Relaxed structures from a DFT study of Ta on Mo's site at the 1/2⟨111⟩ 71° mixed dislocation in Mo (Im-3m)

They can include metastable forms and reference structures, such as a clean host or a free molecule. Learned potentials proposed many of the starting structures, and made any amorphous part.

The defect in the dipole's cell (Mo608Ta), relaxed in PBEsol with the first 417 atoms held:
609
Lattice="37.2058 0 -0.4518 1.2365 31.0146 0.4354 0 0 8.1315" pbc="T T T"
Mo 36.503 13.11 -0.17
Mo 32.739 15.192 -0.154
Mo 36.82 4.25 -0.085
Mo 21.181 4.267 -0.144
Mo 25.13 6.333 -0.12
Mo 32.86 6.316 -0.112
Mo 17.371 6.608 -0.111
Mo 28.992 8.49 -0.117
Mo 36.648 8.634 -0.127
Mo 21.357 8.67 -0.1
Mo 32.789 10.741 -0.128
Mo 25.204 10.775 -0.101
Mo 28.992 12.929 -0.115
Mo 21.506 13.174 -0.055
Mo 25.257 15.262 -0.067
Mo 13.905 9.036 0.001
Mo 17.725 11.089 -0.047
Mo 14.124 13.567 0.037
Mo 17.855 15.637 0.018
Mo 21.602 17.72 0.013
Mo 10.41 11.468 0.111
Mo 10.399 15.875 0.106
Mo 6.924 9.01 0.228
Mo 6.688 13.537 0.182
Mo 2.95 15.581 0.2
Mo 3.434 6.584 0.337
Mo 3.089 11.046 0.273
Mo 3.693 2.279 0.429
Mo 7.634 4.643 0.438
Mo 7.77 0.3 0.521
Mo 15.705 0.194 0.643
Mo 11.747 2.535 0.604
Mo 19.779 2.158 0.719
Mo 15.888 4.507 0.737
Mo 11.963 6.821 0.708
Mo 35.222 15.301 0.719
Mo 27.705 6.286 0.785
Mo 35.445 6.386 0.794
Mo 19.969 6.503 0.786
Mo 31.546 8.502 0.784
Mo 23.896 8.584 0.795
Mo 16.336 8.886 0.841
Mo 27.727 10.72 0.792
Mo 35.31 10.815 0.764
Mo 20.198 10.967 0.831
Mo 31.505 12.939 0.774
Mo 23.987 13.062 0.827
Mo 27.742 15.172 0.808
Mo 16.582 13.432 0.902
Mo 20.321 15.509 0.894
Mo 5.072 28.987 0.946
Mo 9.275 9.206 1.041
Mo 12.848 11.391 0.952
Mo 9.16 13.642 1.036
Mo 12.898 15.846 0.98
Mo 16.654 17.957 0.961
Mo 9.136 18.08 1.014
Mo 20.443 20.052 0.958
Mo 5.331 20.204 1.024
Mo 12.914 20.298 0.997
Mo 16.745 22.435 0.993
Mo 9.094 22.517 1.004
Mo 5.196 24.632 0.994
Mo 12.935 24.733 1.003
Mo 16.847 26.849 1.021
Mo 9.049 26.926 0.991
Mo 12.955 29.146 1.013
Mo 5.542 11.198 1.137
Mo 5.418 15.718 1.07
Mo 1.664 17.777 1.082
Mo 6.079 6.699 1.244
Mo 1.978 8.735 1.219
Mo 1.771 13.242 1.159
Mo 2.253 4.361 1.279
Mo 2.436 0.066 1.365
Mo 6.379 2.417 1.367
Mo 10.411 0.344 1.469
Mo 10.405 4.759 1.465
Mo 18.37 0.067 1.57
Mo 14.434 2.425 1.569
Mo 37.691 15.438 1.589
Mo 18.549 4.379 1.656
Mo 30.28 6.28 1.691
Mo 22.553 6.41 1.687
Mo 14.726 6.717 1.691
Mo 26.442 8.519 1.693
Mo 34.1 8.553 1.686
Mo 18.83 8.77 1.719
Mo 30.258 10.707 1.687
Mo 22.694 10.862 1.719
Mo 26.483 12.975 1.71
Mo 34.012 13.005 1.66
Mo 30.241 15.144 1.683
Mo 15.277 11.234 1.798
Mo 19.039 13.299 1.776
Mo 22.786 15.382 1.77
Mo 19.135 17.845 1.843
Mo 11.562 9.219 1.891
Mo 11.65 13.653 1.893
Mo 7.902 15.827 1.942
Mo 15.384 15.757 1.855
Mo 11.649 18.09 1.903
Mo 15.437 20.244 1.889
Mo 7.852 20.278 1.916
Mo 19.283 22.349 1.888
Mo 3.993 22.384 1.915
Mo 11.648 22.529 1.905
Mo 7.78 24.703 1.9
Mo 15.511 24.686 1.909
Mo 11.648 26.949 1.905
Mo 7.714 29.086 1.871
Mo 15.577 29.082 1.937
Mo 7.973 11.368 1.982
Mo 4.231 13.387 2.03
Mo 4.138 17.908 1.959
Mo 0.83 6.478 2.149
Mo 4.482 8.855 2.097
Mo 0.609 10.919 2.105
Mo 1.02 2.149 2.216
Mo 4.919 4.491 2.198
Mo 8.834 6.815 2.218
Mo 5.109 0.192 2.293
Mo 9.07 2.532 2.331
Mo 13.05 0.301 2.416
Mo 17.114 2.289 2.507
Mo 13.177 4.653 2.495
Mo 36.503 13.11 2.54
Mo 36.82 4.25 2.625
Mo 21.181 4.267 2.567
Mo 25.13 6.333 2.59
Mo 32.86 6.316 2.599
Mo 17.371 6.608 2.6
Mo 28.992 8.49 2.594
Mo 36.648 8.634 2.584
Mo 21.357 8.67 2.61
Mo 32.789 10.741 2.583
Mo 25.204 10.775 2.61
Mo 28.992 12.929 2.596
Mo 32.739 15.192 2.556
Mo 25.257 15.262 2.644
Mo 13.905 9.036 2.712
Mo 17.725 11.089 2.663
Mo 21.506 13.174 2.656
Mo 14.124 13.567 2.748
Mo 17.855 15.637 2.729
Mo 21.602 17.72 2.723
Mo 10.41 11.467 2.822
Mo 10.399 15.875 2.816
Mo 6.629 18.014 2.839
Mo 14.158 18.044 2.789
Mo 2.826 20.1 2.846
Mo 17.947 20.157 2.78
Mo 10.383 20.311 2.812
Mo 6.541 22.465 2.813
Mo 14.199 22.5 2.805
Mo 18.088 24.609 2.811
Mo 10.36 24.739 2.807
Mo 6.441 26.862 2.786
Mo 14.244 26.919 2.819
Mo 10.339 29.147 2.796
Mo 6.924 9.01 2.939
Mo 6.688 13.537 2.893
Mo 2.95 15.581 2.911
Mo 18.212 28.98 2.86
Mo 3.434 6.584 3.047
Mo 3.089 11.046 2.983
Mo 3.693 2.279 3.139
Mo 7.634 4.643 3.148
Mo 7.77 0.3 3.232
Mo 11.747 2.535 3.315
Mo 15.705 0.194 3.353
Mo 19.779 2.158 3.43
Mo 15.888 4.507 3.448
Mo 11.963 6.821 3.419
Mo 35.222 15.301 3.429
Mo 27.705 6.286 3.495
Mo 35.445 6.386 3.505
Mo 19.969 6.503 3.497
Mo 31.546 8.502 3.495
Mo 23.896 8.584 3.505
Mo 27.727 10.72 3.502
Mo 35.31 10.815 3.475
Mo 20.198 10.967 3.542
Mo 31.505 12.939 3.485
Mo 23.987 13.062 3.537
Mo 27.742 15.172 3.518
Mo 16.336 8.886 3.552
Mo 16.582 13.432 3.612
Mo 20.321 15.509 3.605
Mo 12.848 11.391 3.662
Mo 9.16 13.642 3.746
Mo 12.898 15.846 3.691
Mo 16.654 17.957 3.672
Mo 9.136 18.08 3.725
Mo 20.443 20.052 3.668
Mo 5.331 20.204 3.735
Mo 12.914 20.298 3.707
Mo 16.745 22.435 3.704
Mo 9.094 22.517 3.714
Mo 5.196 24.632 3.704
Mo 12.935 24.733 3.714
Mo 16.847 26.849 3.732
Mo 9.049 26.926 3.701
Mo 5.072 28.987 3.657
Mo 12.955 29.146 3.724
Mo 9.274 9.205 3.752
Mo 5.542 11.198 3.848
Mo 5.418 15.718 3.78
Mo 1.664 17.777 3.792
Mo 1.978 8.735 3.929
Mo 1.771 13.242 3.869
Mo 2.253 4.361 3.99
Mo 6.079 6.699 3.954
Mo 2.436 0.066 4.075
Mo 6.379 2.417 4.078
Mo 10.411 0.344 4.179
Mo 10.405 4.759 4.176
Mo 18.37 0.067 4.28
Mo 14.434 2.425 4.279
Mo 37.691 15.438 4.299
Mo 18.549 4.379 4.367
Mo 30.28 6.28 4.402
Mo 22.553 6.41 4.398
Mo 14.726 6.717 4.402
Mo 26.442 8.519 4.404
Mo 34.1 8.553 4.396
Mo 18.83 8.77 4.429
Mo 30.258 10.707 4.397
Mo 22.694 10.862 4.429
Mo 26.483 12.975 4.42
Mo 34.012 13.005 4.37
Mo 30.241 15.144 4.393
Mo 15.277 11.234 4.509
Mo 19.039 13.299 4.487
Mo 22.786 15.382 4.48
Mo 11.562 9.219 4.602
Mo 11.65 13.653 4.603
Mo 15.384 15.757 4.565
Mo 19.135 17.845 4.553
Mo 11.649 18.09 4.613
Mo 15.437 20.244 4.6
Mo 7.852 20.278 4.627
Mo 19.283 22.349 4.599
Mo 3.993 22.384 4.626
Mo 11.648 22.529 4.616
Mo 7.78 24.703 4.61
Mo 15.511 24.686 4.619
Mo 11.648 26.949 4.616
Mo 7.714 29.086 4.581
Mo 15.577 29.082 4.647
Mo 7.973 11.368 4.693
Mo 4.231 13.387 4.741
Mo 7.902 15.827 4.653
Mo 4.138 17.908 4.669
Mo 4.482 8.855 4.808
Mo 0.609 10.919 4.816
Mo 1.02 2.149 4.926
Mo 4.919 4.491 4.909
Mo 0.83 6.478 4.86
Mo 8.834 6.815 4.928
Mo 5.109 0.192 5.004
Mo 9.07 2.532 5.041
Mo 13.05 0.301 5.126
Mo 17.114 2.289 5.218
Mo 13.177 4.653 5.205
Mo 36.82 4.25 5.336
Mo 21.181 4.267 5.277
Mo 25.13 6.333 5.301
Mo 32.86 6.316 5.309
Mo 17.371 6.608 5.31
Mo 28.992 8.49 5.304
Mo 36.648 8.634 5.294
Mo 21.357 8.67 5.321
Mo 32.788 10.741 5.293
Mo 25.204 10.775 5.32
Mo 28.992 12.929 5.307
Mo 36.503 13.11 5.251
Mo 32.739 15.192 5.267
Mo 13.905 9.036 5.422
Mo 17.725 11.089 5.374
Mo 21.506 13.174 5.366
Mo 25.257 15.262 5.354
Mo 17.855 15.637 5.439
Mo 21.602 17.721 5.434
Mo 10.41 11.467 5.532
Mo 14.124 13.567 5.459
Mo 10.399 15.875 5.527
Mo 14.158 18.044 5.5
Mo 17.947 20.157 5.49
Mo 10.383 20.311 5.522
Mo 6.541 22.465 5.524
Mo 14.199 22.5 5.516
Mo 18.088 24.609 5.522
Mo 10.36 24.739 5.518
Mo 6.441 26.862 5.497
Mo 14.244 26.919 5.529
Mo 10.339 29.147 5.507
Mo 6.924 9.01 5.649
Mo 6.688 13.537 5.603
Mo 2.95 15.581 5.621
Mo 6.629 18.014 5.55
Mo 2.826 20.1 5.556
Mo 18.212 28.98 5.57
Mo 3.089 11.046 5.694
Mo 3.693 2.279 5.85
Mo 3.434 6.584 5.758
Mo 7.77 0.3 5.942
Mo 7.634 4.642 5.859
Mo 11.747 2.535 6.025
Mo 15.705 0.194 6.064
Mo 19.779 2.158 6.14
Mo 11.963 6.821 6.129
Mo 35.222 15.301 6.14
Mo 15.888 4.507 6.158
Mo 27.705 6.286 6.206
Mo 35.445 6.386 6.215
Mo 19.969 6.503 6.207
Mo 31.546 8.502 6.205
Mo 23.896 8.584 6.216
Mo 27.727 10.72 6.213
Mo 35.31 10.815 6.185
Mo 31.505 12.939 6.195
Mo 23.987 13.062 6.248
Mo 27.742 15.172 6.229
Mo 16.336 8.886 6.262
Mo 20.198 10.967 6.252
Mo 16.582 13.432 6.323
Mo 20.321 15.509 6.315
Mo 12.848 11.39 6.373
Mo 12.898 15.846 6.401
Mo 16.654 17.957 6.382
Mo 9.136 18.08 6.435
Mo 20.443 20.052 6.379
Mo 5.331 20.204 6.445
Mo 12.914 20.298 6.418
Mo 16.745 22.435 6.415
Mo 9.094 22.517 6.425
Mo 5.196 24.632 6.415
Mo 12.935 24.733 6.424
Mo 16.847 26.849 6.442
Mo 9.049 26.926 6.412
Mo 5.072 28.987 6.367
Mo 12.955 29.146 6.434
Mo 9.274 9.206 6.463
Mo 9.16 13.642 6.457
Mo 5.418 15.718 6.491
Mo 1.664 17.777 6.503
Mo 1.978 8.735 6.64
Mo 5.542 11.198 6.558
Mo 1.771 13.242 6.58
Mo 2.253 4.361 6.7
Mo 6.079 6.699 6.665
Mo 2.436 0.066 6.786
Mo 6.379 2.417 6.789
Mo 10.411 0.344 6.89
Mo 10.405 4.758 6.887
Mo 18.37 0.067 6.991
Mo 14.434 2.425 6.99
Mo 37.691 15.438 7.009
Mo 18.549 4.379 7.078
Mo 30.28 6.28 7.113
Mo 22.553 6.41 7.109
Mo 14.726 6.717 7.113
Mo 26.442 8.519 7.115
Mo 34.1 8.553 7.107
Mo 18.83 8.77 7.14
Mo 30.258 10.707 7.108
Mo 22.694 10.862 7.14
Mo 26.483 12.975 7.131
Mo 34.012 13.005 7.081
Mo 30.241 15.144 7.104
Mo 15.277 11.234 7.22
Mo 19.039 13.299 7.198
Mo 22.786 15.382 7.191
Mo 11.562 9.219 7.313
Mo 11.65 13.653 7.314
Mo 15.384 15.757 7.276
Mo 19.135 17.845 7.264
Mo 11.649 18.09 7.324
Mo 15.437 20.244 7.311
Mo 7.852 20.278 7.338
Mo 19.283 22.349 7.31
Mo 3.993 22.384 7.337
Mo 11.648 22.529 7.327
Mo 7.78 24.703 7.321
Mo 15.511 24.686 7.33
Mo 11.648 26.949 7.327
Mo 7.714 29.086 7.292
Mo 7.973 11.368 7.404
Mo 7.902 15.827 7.364
Mo 4.138 17.908 7.38
Mo 15.577 29.082 7.358
Mo 4.482 8.855 7.519
Mo 0.609 10.919 7.527
Mo 4.231 13.387 7.452
Mo 1.02 2.149 7.637
Mo 4.919 4.491 7.62
Mo 0.83 6.478 7.571
Mo 8.834 6.815 7.639
Mo 5.109 0.192 7.715
Mo 13.05 0.301 7.837
Mo 9.07 2.532 7.752
Mo 17.114 2.289 7.929
Mo 13.177 4.653 7.916
Mo 14.158 18.044 8.211
Mo 17.947 20.157 8.201
Mo 10.383 20.311 8.233
Mo 6.541 22.465 8.235
Mo 14.199 22.5 8.227
Mo 18.088 24.609 8.233
Mo 10.36 24.739 8.229
Mo 6.441 26.862 8.208
Mo 14.244 26.919 8.24
Mo 10.339 29.147 8.218
Mo 6.629 18.014 8.261
Mo 2.826 20.1 8.267
Mo 18.212 28.98 8.281
Mo 25.063 1.938 -0.15
Mo 32.927 1.933 -0.082
Mo 28.992 4.07 -0.117
Mo 25.364 19.786 -0.008
Mo 21.809 22.248 0.071
Mo 25.901 24.302 0.096
Mo 22.089 26.641 0.132
Mo 26.199 28.597 0.217
Mo 22.27 30.953 0.218
Ta 30.235 26.251 0.322
Mo 30.23 30.677 0.32
Mo 34.269 28.605 0.423
Mo 38.206 30.954 0.424
Mo 34.574 24.319 0.546
Mo 35.099 19.821 0.65
Mo 31.367 21.804 0.748
Mo 27.685 1.873 0.774
Mo 35.569 2.033 0.843
Mo 31.591 4.093 0.798
Mo 23.793 4.171 0.767
Mo 31.481 17.374 0.753
Mo 27.792 19.627 0.839
Mo 24.059 17.586 0.887
Mo 24.304 22.133 0.949
Mo 1.458 22.283 1.022
Mo 20.67 24.515 1.003
Mo 1.184 26.658 0.961
Mo 28.615 24.166 1.085
Mo 24.741 26.514 1.052
Mo 20.86 28.862 1.069
Mo 24.934 30.827 1.144
Mo 28.884 28.496 1.19
Mo 32.874 30.72 1.27
Mo 33.026 26.381 1.357
Mo 36.952 28.742 1.36
Mo 37.552 19.973 1.516
Mo 37.211 24.435 1.452
Mo 22.427 2.04 1.638
Mo 33.953 17.481 1.607
Mo 33.718 22.008 1.557
Mo 30.302 1.872 1.703
Mo 26.396 4.1 1.68
Mo 34.199 4.157 1.713
Mo 30.232 19.547 1.678
Mo 26.517 17.451 1.752
Mo 22.915 19.93 1.836
Mo 26.737 21.985 1.793
Mo 23.264 24.411 1.9
Mo 3.822 26.769 1.873
Mo 19.459 26.752 1.932
Mo 27.455 26.365 2.001
Mo 23.523 28.732 1.991
Mo 27.589 30.717 2.081
Mo 31.576 28.486 2.172
Mo 35.534 30.829 2.207
Mo 31.824 24.204 2.28
Mo 35.724 26.529 2.301
Mo 36.162 22.162 2.401
Mo 36.411 17.631 2.469
Mo 32.67 19.648 2.517
Mo 25.062 1.939 2.561
Mo 32.927 1.934 2.629
Mo 28.992 4.07 2.593
Mo 28.991 17.363 2.607
Mo 29.083 21.789 2.614
Mo 25.363 19.785 2.702
Mo 2.416 28.87 2.735
Mo 21.809 22.249 2.781
Mo 25.899 24.302 2.811
Mo 2.606 24.541 2.801
Mo 22.087 26.641 2.844
Mo 26.201 28.595 2.929
Mo 22.27 30.953 2.929
Mo 30.231 30.675 3.031
Mo 30.231 26.252 3.057
Mo 34.269 28.607 3.137
Mo 38.206 30.953 3.135
Mo 34.572 24.315 3.258
Mo 35.1 19.819 3.361
Mo 27.685 1.873 3.485
Mo 31.591 4.093 3.508
Mo 23.793 4.17 3.477
Mo 31.481 17.374 3.464
Mo 27.791 19.626 3.549
Mo 31.37 21.808 3.456
Mo 35.57 2.033 3.553
Mo 24.059 17.587 3.598
Mo 24.302 22.132 3.659
Mo 1.458 22.283 3.732
Mo 20.669 24.515 3.713
Mo 1.185 26.658 3.672
Mo 28.651 24.185 3.791
Mo 24.747 26.514 3.762
Mo 20.859 28.862 3.779
Mo 28.889 28.485 3.896
Mo 24.933 30.828 3.854
Mo 32.873 30.72 3.98
Mo 33.017 26.375 4.065
Mo 36.95 28.741 4.07
Mo 37.553 19.972 4.226
Mo 37.211 24.435 4.161
Mo 22.427 2.041 4.349
Mo 33.954 17.481 4.317
Mo 33.72 22.007 4.269
Mo 30.301 1.871 4.414
Mo 26.396 4.1 4.39
Mo 34.199 4.157 4.423
Mo 30.231 19.546 4.388
Mo 26.516 17.451 4.463
Mo 22.915 19.929 4.547
Mo 26.734 21.981 4.501
Mo 23.265 24.411 4.612
Mo 3.823 26.768 4.584
Mo 19.459 26.752 4.643
Mo 27.453 26.365 4.71
Mo 23.524 28.732 4.702
Mo 27.589 30.719 4.791
Mo 31.575 28.488 4.877
Mo 35.534 30.829 4.918
Mo 31.83 24.192 4.989
Mo 35.727 26.529 5.011
Mo 36.162 22.163 5.112
Mo 36.411 17.631 5.18
Mo 32.67 19.648 5.227
Mo 25.063 1.938 5.271
Mo 32.927 1.934 5.339
Mo 28.993 4.07 5.304
Mo 28.99 17.363 5.317
Mo 29.076 21.794 5.321
Mo 25.363 19.785 5.413
Mo 2.417 28.87 5.446
Mo 21.809 22.248 5.492
Mo 25.904 24.297 5.516
Mo 2.608 24.54 5.512
Mo 22.089 26.641 5.553
Mo 26.199 28.6 5.635
Mo 22.27 30.953 5.639
Mo 30.238 26.252 5.719
Mo 30.229 30.675 5.74
Mo 34.267 28.603 5.843
Mo 38.206 30.953 5.845
Mo 34.576 24.32 5.963
Mo 35.1 19.819 6.072
Mo 27.684 1.873 6.195
Mo 31.591 4.093 6.219
Mo 23.794 4.17 6.188
Mo 31.481 17.374 6.174
Mo 31.365 21.802 6.163
Mo 35.57 2.033 6.264
Mo 24.059 17.587 6.308
Mo 27.791 19.626 6.259
Mo 24.302 22.132 6.37
Mo 1.458 22.283 6.442
Mo 20.671 24.515 6.424
Mo 1.186 26.658 6.381
Mo 28.658 24.197 6.5
Mo 24.751 26.514 6.472
Mo 20.861 28.861 6.49
Mo 28.888 28.483 6.6
Mo 24.933 30.828 6.565
Mo 32.873 30.718 6.69
Mo 33.016 26.375 6.774
Mo 36.952 28.742 6.781
Mo 37.553 19.973 6.937
Mo 37.212 24.435 6.873
Mo 33.953 17.481 7.028
Mo 33.718 22.01 6.977
Mo 30.302 1.871 7.124
Mo 22.427 2.04 7.059
Mo 26.396 4.1 7.101
Mo 34.199 4.157 7.134
Mo 30.231 19.547 7.099
Mo 26.517 17.451 7.173
Mo 26.736 21.983 7.214
Mo 22.915 19.93 7.258
Mo 23.265 24.411 7.321
Mo 3.822 26.769 7.295
Mo 27.444 26.371 7.418
Mo 19.459 26.752 7.353
Mo 23.523 28.732 7.412
Mo 27.588 30.72 7.501
Mo 31.58 28.499 7.583
Mo 35.534 30.828 7.628
Mo 31.866 24.174 7.695
Mo 35.733 26.53 7.721
Mo 36.161 22.164 7.822
Mo 36.411 17.631 7.89
Mo 32.67 19.649 7.937
Mo 28.991 17.363 8.028
Mo 29.08 21.79 8.028
Mo 2.607 24.541 8.223
Mo 2.416 28.87 8.156
